Relaxed structures: Al0.125Ga0.875As/GaAs0.9375P0.0625 on GaAs(001)

Each layer is strained to the substrate's lattice, and an alloy is one quasirandom cell.

A superlattice of the two layers (Al4As47Ga44P), relaxed in r2SCAN:
96
Lattice="7.9917 0 0 0 7.9917 0 0 0 33.8317" pbc="T T T"
Al 7.991 0.003 0.703
Ga 0 3.994 0.7
Ga 3.996 3.998 0.708
Ga 3.995 7.991 0.71
As 1.994 0.002 2.116
As 5.997 0.004 2.117
As 1.996 3.994 2.117
As 5.995 3.991 2.118
Ga 1.999 1.998 3.533
Al 5.992 1.997 3.531
Ga 1.998 5.994 3.527
Ga 5.994 5.993 3.525
As 3.997 1.999 4.942
As 7.99 1.998 4.941
As 0 5.994 4.94
As 3.996 5.993 4.938
Ga 0.002 0 6.353
Ga 3.994 -0.001 6.352
Ga 0.002 3.996 6.353
Ga 3.994 3.997 6.352
As 5.994 0 7.764
As 1.999 3.997 7.765
As 5.993 3.996 7.763
As 1.998 7.99 7.765
Ga 1.998 1.999 9.176
Ga 5.994 1.999 9.175
Ga 1.998 5.992 9.176
Ga 5.994 5.992 9.176
As 0 1.995 10.59
As 3.996 1.998 10.591
As 0.001 5.996 10.59
As 3.995 5.994 10.59
Ga 0 3.996 11.998
Ga 3.995 3.998 12.003
Ga 3.995 7.99 12.006
Al 7.991 7.99 12.004
As 1.996 0.001 13.418
As 5.995 0.002 13.418
As 1.997 3.994 13.418
As 5.994 3.993 13.417
Ga 2 1.998 14.839
Al 5.991 1.997 14.833
Ga 1.997 5.993 14.83
Ga 5.995 5.993 14.828
As 3.998 1.999 16.248
As 7.989 1.998 16.244
As 0 5.994 16.245
As 3.996 5.992 16.245
Ga 0.001 0.001 17.66
Ga 0.001 3.995 17.66
Ga 3.994 3.997 17.662
Ga 3.994 7.991 17.66
As 1.996 0 19.073
As 5.995 0.001 19.071
As 1.996 3.995 19.074
As 5.995 3.994 19.072
Ga 1.994 1.998 20.487
Ga 5.998 1.998 20.487
Ga 1.997 5.994 20.482
Ga 5.995 5.994 20.48
As 0 1.998 21.91
As 3.996 1.998 21.89
As 0 5.994 21.892
As 3.996 5.994 21.887
Ga 3.996 0 23.296
Ga 0 4.006 23.314
Ga 3.996 3.996 23.296
Ga 0 7.981 23.314
As 2.007 4.005 24.715
As 5.984 4.005 24.715
As 2.007 7.983 24.715
As 5.985 7.983 24.715
Ga 2.002 1.998 26.105
Ga 5.99 1.998 26.105
Ga 2.046 5.994 26.143
Ga 5.946 5.994 26.143
As 0 1.998 27.508
As 3.996 1.998 27.513
As 0 5.994 27.505
P 3.996 5.994 27.511
Ga 0 3.999 28.912
Ga 3.996 4.042 28.877
Ga 3.996 7.945 28.878
Ga 0 7.989 28.912
As 2.008 4.004 30.304
As 5.984 4.004 30.304
As 2.006 7.984 30.306
As 5.986 7.984 30.306
Ga 2.008 2 31.708
Ga 5.983 2 31.708
Ga 1.998 5.992 31.721
Ga 5.995 5.992 31.722
As 0 1.996 33.113
As 3.996 1.998 33.131
As 0.001 5.996 33.131
As 3.995 5.994 33.131
